Relaxed structures from a DFT study of the reaction Bi (adatom) + Si (top layer) → Bi (top layer) + Si (adatom) (incorporation of an adatom) on clean Si(001)-2×1

They can include metastable forms and reference structures, such as a clean host or a free molecule. Learned potentials proposed many of the starting structures, and made any amorphous part.

A slab (BiH32Si112, net moment 1 μB), relaxed in r2SCAN+rVV10 with the first 64 atoms held:
145
Lattice="15.3748 0 0 0 15.3748 0 0 0 25" pbc="T T F"
H 1.922 0.789 6
H 5.766 0.789 6
H 9.609 0.789 6
H 13.453 0.789 6
H 1.922 3.055 6
H 5.766 3.055 6
H 9.609 3.055 6
H 13.453 3.055 6
H 1.922 4.633 6
H 5.766 4.633 6
H 9.609 4.633 6
H 13.453 4.633 6
H 1.922 6.899 6
H 5.766 6.899 6
H 9.609 6.899 6
H 13.453 6.899 6
H 1.922 8.476 6
H 5.766 8.476 6
H 9.609 8.476 6
H 13.453 8.476 6
H 1.922 10.742 6
H 5.766 10.742 6
H 9.609 10.742 6
H 13.453 10.742 6
H 1.922 12.32 6
H 5.766 12.32 6
H 9.609 12.32 6
H 13.453 12.32 6
H 1.922 14.586 6
H 5.766 14.586 6
H 9.609 14.586 6
H 13.453 14.586 6
Si 1.922 1.922 6.968
Si 5.766 1.922 6.968
Si 9.609 1.922 6.968
Si 13.453 1.922 6.968
Si 1.922 5.766 6.968
Si 5.766 5.766 6.968
Si 9.609 5.766 6.968
Si 13.453 5.766 6.968
Si 1.922 9.609 6.968
Si 5.766 9.609 6.968
Si 9.609 9.609 6.968
Si 13.453 9.609 6.968
Si 1.922 13.453 6.968
Si 5.766 13.453 6.968
Si 9.609 13.453 6.968
Si 13.453 13.453 6.968
Si 0 1.922 8.327
Si 3.844 1.922 8.327
Si 7.687 1.922 8.327
Si 11.531 1.922 8.327
Si 0 5.766 8.327
Si 3.844 5.766 8.327
Si 7.687 5.766 8.327
Si 11.531 5.766 8.327
Si 0 9.609 8.327
Si 3.844 9.609 8.327
Si 7.687 9.609 8.327
Si 11.531 9.609 8.327
Si 0 13.453 8.327
Si 3.844 13.453 8.327
Si 7.687 13.453 8.327
Si 11.531 13.453 8.327
Si 3.849 0.005 9.675
Si 7.646 0.004 9.674
Si 3.903 3.844 9.679
Si 7.673 3.844 9.686
Si 11.595 3.843 9.684
Si 15.355 3.844 9.689
Si 3.848 7.682 9.675
Si 7.647 7.683 9.675
Si 11.562 7.691 9.699
Si 15.31 7.691 9.697
Si 3.893 11.531 9.67
Si 7.671 11.531 9.674
Si 11.596 11.531 9.685
Si 15.341 11.531 9.684
Si 11.562 15.371 9.698
Si 15.31 15.371 9.697
Si 1.952 3.845 10.942
Si 9.642 3.843 10.944
Si 1.935 11.532 10.925
Si 9.639 11.531 10.933
Si 1.892 0 10.956
Si 1.892 7.689 10.957
Si 9.595 7.691 10.957
Si 9.595 15.372 10.955
Si 5.742 0.036 11.086
Si 5.79 3.844 11.133
Si 5.742 7.65 11.086
Si 5.783 11.53 11.104
Si 13.476 3.844 11.154
Si 13.432 7.712 11.188
Si 13.471 11.532 11.166
Si 13.431 15.351 11.187
Si 1.919 1.927 12.275
Si 9.606 1.924 12.276
Si 1.92 5.762 12.278
Si 9.607 5.761 12.276
Si 1.886 9.626 12.258
Si 9.582 9.624 12.268
Si 1.885 13.438 12.257
Si 9.585 13.44 12.264
Si 5.779 9.565 12.449
Si 5.779 13.495 12.449
Si 5.757 1.927 12.537
Si 5.757 5.76 12.537
Si 13.445 1.92 12.572
Si 13.446 5.768 12.571
Si 13.471 9.649 12.628
Si 13.47 13.414 12.627
Si 7.759 9.521 13.722
Si 3.776 9.622 13.676
Si 3.776 13.436 13.676
Si 7.762 13.536 13.717
Si 0.107 1.825 13.816
Si 7.775 1.818 13.796
Si 3.74 2.044 13.805
Si 11.41 2.03 13.827
Si 3.742 5.643 13.808
Si 11.412 5.658 13.826
Si 0.107 5.864 13.817
Si 7.776 5.865 13.796
Si 11.374 9.697 13.843
Si 11.373 13.369 13.843
Si 0.177 9.591 13.871
Si 0.177 13.472 13.872
Si 2.844 0.027 14.529
Si 10.467 0.021 14.543
Si 8.658 3.842 14.545
Si 2.842 7.659 14.529
Si 10.468 7.668 14.54
Si 1.003 3.844 14.552
Si 7.942 11.53 14.912
Si 0.939 11.532 15.031
Si 3.437 11.529 14.993
Si 10.457 11.533 15.067
Si 0.637 7.695 15.244
Si 8.242 7.714 15.211
Si 8.239 15.342 15.209
Si 0.637 15.368 15.241
Si 3.231 3.842 15.279
Si 10.881 3.844 15.277
Bi 5.725 11.642 16.709

A slab (BiH32Si112, net moment 1 μB), relaxed in r2SCAN+rVV10 with the first 64 atoms held:
145
Lattice="15.3748 0 0 0 15.3748 0 0 0 25" pbc="T T F"
H 1.922 0.789 6
H 5.766 0.789 6
H 9.609 0.789 6
H 13.453 0.789 6
H 1.922 3.055 6
H 5.766 3.055 6
H 9.609 3.055 6
H 13.453 3.055 6
H 1.922 4.633 6
H 5.766 4.633 6
H 9.609 4.633 6
H 13.453 4.633 6
H 1.922 6.899 6
H 5.766 6.899 6
H 9.609 6.899 6
H 13.453 6.899 6
H 1.922 8.476 6
H 5.766 8.476 6
H 9.609 8.476 6
H 13.453 8.476 6
H 1.922 10.742 6
H 5.766 10.742 6
H 9.609 10.742 6
H 13.453 10.742 6
H 1.922 12.32 6
H 5.766 12.32 6
H 9.609 12.32 6
H 13.453 12.32 6
H 1.922 14.586 6
H 5.766 14.586 6
H 9.609 14.586 6
H 13.453 14.586 6
Si 1.922 1.922 6.968
Si 5.766 1.922 6.968
Si 9.609 1.922 6.968
Si 13.453 1.922 6.968
Si 1.922 5.766 6.968
Si 5.766 5.766 6.968
Si 9.609 5.766 6.968
Si 13.453 5.766 6.968
Si 1.922 9.609 6.968
Si 5.766 9.609 6.968
Si 9.609 9.609 6.968
Si 13.453 9.609 6.968
Si 1.922 13.453 6.968
Si 5.766 13.453 6.968
Si 9.609 13.453 6.968
Si 13.453 13.453 6.968
Si 0 1.922 8.327
Si 3.844 1.922 8.327
Si 7.687 1.922 8.327
Si 11.531 1.922 8.327
Si 0 5.766 8.327
Si 3.844 5.766 8.327
Si 7.687 5.766 8.327
Si 11.531 5.766 8.327
Si 0 9.609 8.327
Si 3.844 9.609 8.327
Si 7.687 9.609 8.327
Si 11.531 9.609 8.327
Si 0 13.453 8.327
Si 3.844 13.453 8.327
Si 7.687 13.453 8.327
Si 11.531 13.453 8.327
Si 7.683 0.006 9.697
Si 11.587 0.004 9.691
Si 15.345 0.003 9.694
Si 3.856 3.84 9.678
Si 7.633 3.842 9.685
Si 11.542 3.843 9.682
Si 15.33 3.832 9.661
Si -0.001 7.698 9.667
Si 3.902 7.691 9.676
Si 7.664 7.691 9.684
Si 11.581 7.687 9.679
Si 3.862 11.533 9.684
Si 7.646 11.523 9.703
Si 11.543 11.528 9.694
Si 15.306 11.529 9.688
Si 3.9 15.373 9.676
Si 1.947 -0.001 10.938
Si 1.892 3.841 10.939
Si 1.952 7.689 10.94
Si 1.89 11.533 10.939
Si 9.647 0.025 10.982
Si 9.582 3.85 10.963
Si 9.627 7.696 10.953
Si 9.601 11.502 10.996
Si 5.732 3.836 11.123
Si 13.449 3.807 11.089
Si 5.779 7.7 11.131
Si 13.494 7.717 11.09
Si 5.739 11.533 11.14
Si 5.785 15.367 11.127
Si 13.464 0.009 11.164
Si 13.415 11.527 11.154
Si 1.917 1.92 12.266
Si 9.66 1.957 12.328
Si 1.899 5.764 12.264
Si 9.53 5.78 12.267
Si 1.918 9.611 12.266
Si 9.607 9.567 12.344
Si 1.919 13.453 12.267
Si 9.621 13.456 12.283
Si 13.519 5.762 12.394
Si 5.735 1.911 12.526
Si 5.707 5.763 12.508
Si 13.435 1.939 12.581
Si 5.759 9.619 12.551
Si 13.446 9.594 12.563
Si 5.764 13.457 12.55
Si 13.445 13.452 12.563
Si 11.49 5.758 13.545
Si 7.714 5.746 13.739
Si 3.726 1.81 13.804
Si 7.759 1.938 13.771
Si 0.102 2.034 13.801
Si 0.07 5.66 13.791
Si 3.711 5.871 13.791
Si 3.731 9.499 13.802
Si 0.103 9.718 13.8
Si 7.782 9.702 13.799
Si 0.105 13.347 13.803
Si 7.796 13.371 13.799
Si 3.734 13.559 13.802
Si 11.422 13.55 13.827
Si 11.427 1.934 13.902
Si 11.446 9.464 13.891
Si 0.985 0.004 14.539
Si 2.834 3.841 14.526
Si 0.967 7.681 14.53
Si 2.85 11.528 14.536
Si 10.515 11.516 14.573
Si 8.721 15.36 14.556
Si 8.413 3.861 14.902
Si 10.788 3.969 15.015
Si 10.795 7.49 15.086
Si 8.291 11.541 15.203
Si 10.93 0.021 15.261
Si 0.606 3.853 15.254
Si 3.197 7.681 15.257
Si 0.625 11.531 15.261
Si 3.21 15.371 15.263
Bi 8.101 7.687 15.54
Si 12.132 5.716 15.881

A slab (BiH32Si112, net moment 1 μB), relaxed in r2SCAN+rVV10 with the first 64 atoms held:
145
Lattice="15.3748 0 0 0 15.3748 0 0 0 25" pbc="T T F"
H 1.922 0.789 6
H 5.766 0.789 6
H 9.609 0.789 6
H 13.453 0.789 6
H 1.922 3.055 6
H 5.766 3.055 6
H 9.609 3.055 6
H 13.453 3.055 6
H 1.922 4.633 6
H 5.766 4.633 6
H 9.609 4.633 6
H 13.453 4.633 6
H 1.922 6.899 6
H 5.766 6.899 6
H 9.609 6.899 6
H 13.453 6.899 6
H 1.922 8.476 6
H 5.766 8.476 6
H 9.609 8.476 6
H 13.453 8.476 6
H 1.922 10.742 6
H 5.766 10.742 6
H 9.609 10.742 6
H 13.453 10.742 6
H 1.922 12.32 6
H 5.766 12.32 6
H 9.609 12.32 6
H 13.453 12.32 6
H 1.922 14.586 6
H 5.766 14.586 6
H 9.609 14.586 6
H 13.453 14.586 6
Si 1.922 1.922 6.968
Si 5.766 1.922 6.968
Si 9.609 1.922 6.968
Si 13.453 1.922 6.968
Si 1.922 5.766 6.968
Si 5.766 5.766 6.968
Si 9.609 5.766 6.968
Si 13.453 5.766 6.968
Si 1.922 9.609 6.968
Si 5.766 9.609 6.968
Si 9.609 9.609 6.968
Si 13.453 9.609 6.968
Si 1.922 13.453 6.968
Si 5.766 13.453 6.968
Si 9.609 13.453 6.968
Si 13.453 13.453 6.968
Si 0 1.922 8.327
Si 3.844 1.922 8.327
Si 7.687 1.922 8.327
Si 11.531 1.922 8.327
Si 0 5.766 8.327
Si 3.844 5.766 8.327
Si 7.687 5.766 8.327
Si 11.531 5.766 8.327
Si 0 9.609 8.327
Si 3.844 9.609 8.327
Si 7.687 9.609 8.327
Si 11.531 9.609 8.327
Si 0 13.453 8.327
Si 3.844 13.453 8.327
Si 7.687 13.453 8.327
Si 11.531 13.453 8.327
Si 3.862 0 9.686
Si 3.9 3.84 9.675
Si 7.687 3.85 9.701
Si 11.582 3.848 9.697
Si 15.344 3.846 9.695
Si 3.861 7.685 9.68
Si 7.634 7.687 9.685
Si 11.553 7.687 9.674
Si 15.335 7.675 9.659
Si 3.898 11.535 9.674
Si 7.663 11.535 9.684
Si 11.572 11.531 9.685
Si 15.37 11.541 9.668
Si 7.641 15.368 9.7
Si 11.545 15.373 9.691
Si 15.306 15.373 9.687
Si 1.89 0 10.939
Si 1.948 3.841 10.938
Si 1.896 7.684 10.938
Si 9.595 7.691 10.945
Si 1.95 11.532 10.941
Si 9.647 3.884 11
Si 9.617 11.535 10.964
Si 9.597 15.363 10.984
Si 5.785 3.828 11.125
Si 13.456 7.649 11.085
Si 5.736 7.68 11.129
Si 5.775 11.543 11.125
Si 13.49 11.559 11.092
Si 5.738 15.371 11.144
Si 13.463 3.852 11.164
Si 13.416 15.373 11.154
Si 1.919 1.921 12.267
Si 9.615 1.931 12.292
Si 1.918 5.763 12.265
Si 9.659 5.828 12.334
Si 1.899 9.606 12.263
Si 9.53 9.603 12.262
Si 9.604 13.43 12.329
Si 1.918 13.454 12.267
Si 13.522 9.6 12.392
Si 5.737 5.746 12.521
Si 5.705 9.615 12.509
Si 5.765 1.918 12.554
Si 13.445 1.921 12.565
Si 13.436 5.783 12.578
Si 13.449 13.441 12.562
Si 5.758 13.453 12.556
Si 11.491 9.598 13.538
Si 7.767 5.762 13.743
Si 7.716 9.627 13.734
Si 0.105 1.815 13.805
Si 7.789 1.791 13.818
Si 3.733 2.025 13.802
Si 11.422 2.026 13.835
Si 3.729 5.652 13.803
Si 0.103 5.877 13.799
Si 0.071 9.5 13.789
Si 3.708 9.716 13.793
Si 3.728 13.339 13.805
Si 7.783 13.534 13.816
Si 0.104 13.561 13.8
Si 11.429 5.803 13.905
Si 11.445 13.335 13.875
Si 0.986 3.847 14.538
Si 8.7 3.793 14.529
Si 2.834 7.683 14.525
Si 0.963 11.522 14.529
Si 2.848 15.37 14.537
Si 10.512 15.371 14.583
Si 8.352 11.539 14.876
Si 10.718 11.363 15.025
Si 10.87 7.842 15.053
Si 10.901 3.879 15.243
Si 0.624 -0.001 15.263
Si 3.211 3.839 15.262
Si 0.606 7.694 15.254
Si 3.189 11.522 15.261
Si 8.289 15.355 15.253
Bi 8.185 7.703 15.551
Si 12.131 9.674 15.876

A slab (BiH32Si112, net moment 1 μB), relaxed in r2SCAN+rVV10 with the first 64 atoms held:
145
Lattice="15.3748 0 0 0 15.3748 0 0 0 25" pbc="T T F"
H 1.922 0.789 6
H 5.766 0.789 6
H 9.609 0.789 6
H 13.453 0.789 6
H 1.922 3.055 6
H 5.766 3.055 6
H 9.609 3.055 6
H 13.453 3.055 6
H 1.922 4.633 6
H 5.766 4.633 6
H 9.609 4.633 6
H 13.453 4.633 6
H 1.922 6.899 6
H 5.766 6.899 6
H 9.609 6.899 6
H 13.453 6.899 6
H 1.922 8.476 6
H 5.766 8.476 6
H 9.609 8.476 6
H 13.453 8.476 6
H 1.922 10.742 6
H 5.766 10.742 6
H 9.609 10.742 6
H 13.453 10.742 6
H 1.922 12.32 6
H 5.766 12.32 6
H 9.609 12.32 6
H 13.453 12.32 6
H 1.922 14.586 6
H 5.766 14.586 6
H 9.609 14.586 6
H 13.453 14.586 6
Si 1.922 1.922 6.968
Si 5.766 1.922 6.968
Si 9.609 1.922 6.968
Si 13.453 1.922 6.968
Si 1.922 5.766 6.968
Si 5.766 5.766 6.968
Si 9.609 5.766 6.968
Si 13.453 5.766 6.968
Si 1.922 9.609 6.968
Si 5.766 9.609 6.968
Si 9.609 9.609 6.968
Si 13.453 9.609 6.968
Si 1.922 13.453 6.968
Si 5.766 13.453 6.968
Si 9.609 13.453 6.968
Si 13.453 13.453 6.968
Si 0 1.922 8.327
Si 3.844 1.922 8.327
Si 7.687 1.922 8.327
Si 11.531 1.922 8.327
Si 0 5.766 8.327
Si 3.844 5.766 8.327
Si 7.687 5.766 8.327
Si 11.531 5.766 8.327
Si 0 9.609 8.327
Si 3.844 9.609 8.327
Si 7.687 9.609 8.327
Si 11.531 9.609 8.327
Si 0 13.453 8.327
Si 3.844 13.453 8.327
Si 7.687 13.453 8.327
Si 11.531 13.453 8.327
Si 15.363 -0.001 9.674
Si 7.643 3.847 9.684
Si 11.549 3.848 9.685
Si 15.318 3.847 9.673
Si 3.845 3.854 9.666
Si 3.909 7.685 9.68
Si 7.678 7.68 9.703
Si 11.573 7.679 9.705
Si 15.36 7.688 9.679
Si 3.876 11.538 9.694
Si 7.645 11.532 9.699
Si 11.535 11.535 9.701
Si 15.318 11.532 9.677
Si 3.881 15.367 9.654
Si 7.673 15.371 9.681
Si 11.589 15.37 9.685
Si 1.949 0.002 10.937
Si 1.89 3.846 10.939
Si 1.953 7.691 10.935
Si 1.898 11.534 10.937
Si 9.595 3.843 10.967
Si 9.628 7.639 11.014
Si 9.581 11.519 11.005
Si 9.635 15.341 10.958
Si 13.494 0 11.119
Si 5.722 3.881 11.088
Si 13.438 3.852 11.121
Si 5.79 7.686 11.144
Si 13.486 7.69 11.131
Si 13.434 11.536 11.129
Si 5.757 15.359 11.077
Si 5.761 11.556 11.161
Si 9.677 1.901 12.248
Si 1.937 1.923 12.264
Si 1.922 5.77 12.262
Si 1.923 9.612 12.262
Si 9.602 9.582 12.324
Si 1.927 13.456 12.264
Si 5.686 1.928 12.395
Si 9.578 5.703 12.387
Si 9.593 13.443 12.355
Si 13.5 1.928 12.506
Si 13.473 5.769 12.532
Si 5.748 9.616 12.54
Si 13.465 9.614 12.53
Si 13.477 13.461 12.529
Si 5.755 5.76 12.557
Si 5.769 13.503 12.567
Si 7.714 1.918 13.536
Si 3.762 1.822 13.79
Si 11.496 1.811 13.753
Si 0.123 2.029 13.79
Si 0.114 5.659 13.799
Si 3.731 5.884 13.796
Si 11.488 5.921 13.841
Si 3.732 9.509 13.799
Si 11.459 9.487 13.803
Si 7.763 9.615 13.784
Si 0.108 9.717 13.795
Si 0.116 13.354 13.797
Si 3.737 13.584 13.803
Si 11.482 13.624 13.808
Si 7.743 5.688 13.87
Si 7.771 13.656 13.883
Si 1.008 0.005 14.531
Si 2.867 3.846 14.522
Si 10.704 3.856 14.481
Si 0.99 7.69 14.537
Si 2.86 11.547 14.528
Si 10.727 11.563 14.522
Si 8.434 11.608 14.794
Si 8.64 0.204 15.007
Si 8.405 3.701 14.983
Si 0.635 11.535 15.248
Si 3.235 0.022 15.264
Si 11.021 0.058 15.282
Si 0.642 3.84 15.252
Si 3.217 7.695 15.262
Si 11.078 7.708 15.333
Bi 8.268 7.69 15.603
Si 7.222 1.855 15.891

A slab (BiH32Si112, net moment 1 μB), relaxed in r2SCAN+rVV10 with the first 64 atoms held:
145
Lattice="15.3748 0 0 0 15.3748 0 0 0 25" pbc="T T F"
H 1.922 0.789 6
H 5.766 0.789 6
H 9.609 0.789 6
H 13.453 0.789 6
H 1.922 3.055 6
H 5.766 3.055 6
H 9.609 3.055 6
H 13.453 3.055 6
H 1.922 4.633 6
H 5.766 4.633 6
H 9.609 4.633 6
H 13.453 4.633 6
H 1.922 6.899 6
H 5.766 6.899 6
H 9.609 6.899 6
H 13.453 6.899 6
H 1.922 8.476 6
H 5.766 8.476 6
H 9.609 8.476 6
H 13.453 8.476 6
H 1.922 10.742 6
H 5.766 10.742 6
H 9.609 10.742 6
H 13.453 10.742 6
H 1.922 12.32 6
H 5.766 12.32 6
H 9.609 12.32 6
H 13.453 12.32 6
H 1.922 14.586 6
H 5.766 14.586 6
H 9.609 14.586 6
H 13.453 14.586 6
Si 1.922 1.922 6.968
Si 5.766 1.922 6.968
Si 9.609 1.922 6.968
Si 13.453 1.922 6.968
Si 1.922 5.766 6.968
Si 5.766 5.766 6.968
Si 9.609 5.766 6.968
Si 13.453 5.766 6.968
Si 1.922 9.609 6.968
Si 5.766 9.609 6.968
Si 9.609 9.609 6.968
Si 13.453 9.609 6.968
Si 1.922 13.453 6.968
Si 5.766 13.453 6.968
Si 9.609 13.453 6.968
Si 13.453 13.453 6.968
Si 0 1.922 8.327
Si 3.844 1.922 8.327
Si 7.687 1.922 8.327
Si 11.531 1.922 8.327
Si 0 5.766 8.327
Si 3.844 5.766 8.327
Si 7.687 5.766 8.327
Si 11.531 5.766 8.327
Si 0 9.609 8.327
Si 3.844 9.609 8.327
Si 7.687 9.609 8.327
Si 11.531 9.609 8.327
Si 0 13.453 8.327
Si 3.844 13.453 8.327
Si 7.687 13.453 8.327
Si 11.531 13.453 8.327
Si 7.671 0.001 9.68
Si 11.598 0 9.682
Si 3.85 3.846 9.696
Si 7.637 3.844 9.688
Si 11.559 3.848 9.701
Si 15.323 3.844 9.69
Si 3.911 7.687 9.686
Si 7.672 7.684 9.677
Si 11.573 7.677 9.664
Si 15.369 7.69 9.688
Si 3.863 11.535 9.681
Si 7.636 11.532 9.681
Si 11.523 11.542 9.666
Si 15.323 11.533 9.674
Si 3.888 15.367 9.694
Si 15.356 15.368 9.694
Si 9.641 0.006 10.933
Si 9.634 7.686 10.94
Si 1.899 11.513 10.946
Si 1.886 3.862 10.98
Si 9.59 3.86 10.965
Si 1.964 7.669 10.962
Si 9.582 11.519 10.964
Si 1.935 15.35 10.981
Si 5.789 0.007 11.129
Si 5.742 3.841 11.132
Si 5.806 7.674 11.134
Si 13.455 7.656 11.091
Si 5.747 11.534 11.123
Si 13.407 11.573 11.076
Si 13.481 0.008 11.152
Si 13.448 3.859 11.159
Si 1.909 1.915 12.283
Si 9.612 1.92 12.271
Si 1.899 5.78 12.335
Si 9.585 5.79 12.29
Si 1.992 9.604 12.276
Si 9.596 9.587 12.283
Si 1.891 13.399 12.318
Si 9.609 13.462 12.261
Si 13.39 9.624 12.379
Si 5.758 1.919 12.543
Si 5.778 5.748 12.545
Si 5.822 9.613 12.512
Si 5.781 13.461 12.526
Si 13.452 1.931 12.564
Si 13.509 5.789 12.579
Si 13.427 13.448 12.551
Si 0.023 9.611 13.558
Si 3.729 1.828 13.797
Si 11.422 1.806 13.814
Si 7.785 2.006 13.795
Si 0.099 2.05 13.826
Si 7.8 5.668 13.789
Si 11.451 5.807 13.769
Si 3.764 5.874 13.802
Si 3.837 9.451 13.78
Si 11.463 9.58 13.762
Si 7.818 9.71 13.783
Si 7.796 13.375 13.792
Si 3.768 13.553 13.798
Si 11.409 13.581 13.808
Si 0.142 5.824 13.91
Si 0.047 13.336 13.861
Si 8.687 0.006 14.535
Si 10.502 3.816 14.534
Si 2.862 3.868 14.541
Si 3.037 11.477 14.508
Si 10.505 11.565 14.522
Si 0.968 0.005 14.568
Si 10.843 7.697 15.008
Si 0.936 7.837 14.993
Si 0.737 11.37 15.04
Si 8.283 3.832 15.212
Si 0.649 3.89 15.241
Si 8.287 11.546 15.211
Si 3.2 15.371 15.226
Si 10.91 0.005 15.289
Si 3.32 7.689 15.276
Bi 8.15 7.693 15.539
Si 14.909 9.5 15.906

A slab (BiH32Si112, net moment 1 μB), relaxed in r2SCAN+rVV10 with the first 64 atoms held:
145
Lattice="15.3748 0 0 0 15.3748 0 0 0 25" pbc="T T F"
H 1.922 0.789 6
H 5.766 0.789 6
H 9.609 0.789 6
H 13.453 0.789 6
H 1.922 3.055 6
H 5.766 3.055 6
H 9.609 3.055 6
H 13.453 3.055 6
H 1.922 4.633 6
H 5.766 4.633 6
H 9.609 4.633 6
H 13.453 4.633 6
H 1.922 6.899 6
H 5.766 6.899 6
H 9.609 6.899 6
H 13.453 6.899 6
H 1.922 8.476 6
H 5.766 8.476 6
H 9.609 8.476 6
H 13.453 8.476 6
H 1.922 10.742 6
H 5.766 10.742 6
H 9.609 10.742 6
H 13.453 10.742 6
H 1.922 12.32 6
H 5.766 12.32 6
H 9.609 12.32 6
H 13.453 12.32 6
H 1.922 14.586 6
H 5.766 14.586 6
H 9.609 14.586 6
H 13.453 14.586 6
Si 1.922 1.922 6.968
Si 5.766 1.922 6.968
Si 9.609 1.922 6.968
Si 13.453 1.922 6.968
Si 1.922 5.766 6.968
Si 5.766 5.766 6.968
Si 9.609 5.766 6.968
Si 13.453 5.766 6.968
Si 1.922 9.609 6.968
Si 5.766 9.609 6.968
Si 9.609 9.609 6.968
Si 13.453 9.609 6.968
Si 1.922 13.453 6.968
Si 5.766 13.453 6.968
Si 9.609 13.453 6.968
Si 13.453 13.453 6.968
Si 0 1.922 8.327
Si 3.844 1.922 8.327
Si 7.687 1.922 8.327
Si 11.531 1.922 8.327
Si 0 5.766 8.327
Si 3.844 5.766 8.327
Si 7.687 5.766 8.327
Si 11.531 5.766 8.327
Si 0 9.609 8.327
Si 3.844 9.609 8.327
Si 7.687 9.609 8.327
Si 11.531 9.609 8.327
Si 0 13.453 8.327
Si 3.844 13.453 8.327
Si 7.687 13.453 8.327
Si 11.531 13.453 8.327
Si 3.857 0.002 9.691
Si 7.617 0.002 9.684
Si 11.548 -0.001 9.686
Si 15.331 0.007 9.7
Si 3.882 3.841 9.678
Si 7.689 3.833 9.669
Si 11.575 3.84 9.683
Si 15.349 3.839 9.683
Si 3.862 7.688 9.68
Si 7.656 7.699 9.661
Si 11.56 7.69 9.672
Si 15.325 7.688 9.685
Si 3.893 11.53 9.688
Si 7.661 11.528 9.698
Si 11.575 11.533 9.686
Si 15.367 11.527 9.696
Si 9.602 7.69 10.93
Si 9.574 15.372 10.935
Si 1.912 0.018 10.986
Si 1.93 3.839 10.96
Si 9.631 3.852 10.968
Si 1.903 7.688 10.957
Si 1.956 11.507 10.982
Si 9.626 11.521 10.97
Si 13.429 0 11.143
Si 5.799 3.804 11.076
Si 13.462 3.828 11.125
Si 5.773 7.725 11.083
Si 13.43 7.693 11.128
Si 13.471 11.545 11.126
Si 5.727 0.003 11.151
Si 5.771 11.53 11.151
Si 9.6 1.913 12.274
Si 1.922 1.951 12.33
Si 1.849 5.764 12.27
Si 9.62 5.796 12.274
Si 1.973 9.575 12.325
Si 9.637 9.58 12.279
Si 1.933 13.448 12.286
Si 9.6 13.459 12.278
Si 5.822 5.759 12.368
Si 13.389 5.756 12.503
Si 13.424 9.627 12.52
Si 5.764 1.933 12.56
Si 13.446 1.916 12.553
Si 5.733 9.603 12.561
Si 5.76 13.456 12.561
Si 13.454 13.455 12.554
Si 3.817 5.776 13.546
Si 0.013 5.76 13.749
Si 7.76 5.762 13.723
Si 7.787 9.605 13.741
Si 0.097 1.849 13.81
Si 7.784 1.773 13.813
Si 11.418 2.015 13.807
Si 11.4 5.697 13.788
Si 0.071 9.584 13.761
Si 11.42 9.682 13.797
Si 3.739 13.35 13.825
Si 11.424 13.366 13.808
Si 0.111 13.55 13.808
Si 7.783 13.595 13.82
Si 3.764 2.055 13.876
Si 3.738 9.59 13.9
Si 8.687 3.782 14.495
Si 8.703 11.593 14.51
Si 2.847 0.011 14.574
Si 10.519 0.003 14.554
Si 1.029 11.545 14.555
Si 0.657 3.843 14.895
Si 0.716 7.658 14.909
Si 10.955 7.688 14.93
Si 3.02 4.023 15.025
Si 3.086 7.554 15.006
Si 0.625 0.007 15.218
Si 10.894 3.854 15.216
Si 10.912 11.529 15.22
Si 8.291 -0.001 15.306
Si 3.238 11.506 15.255
Bi 8.28 7.669 15.562
Si 4.353 5.763 15.901
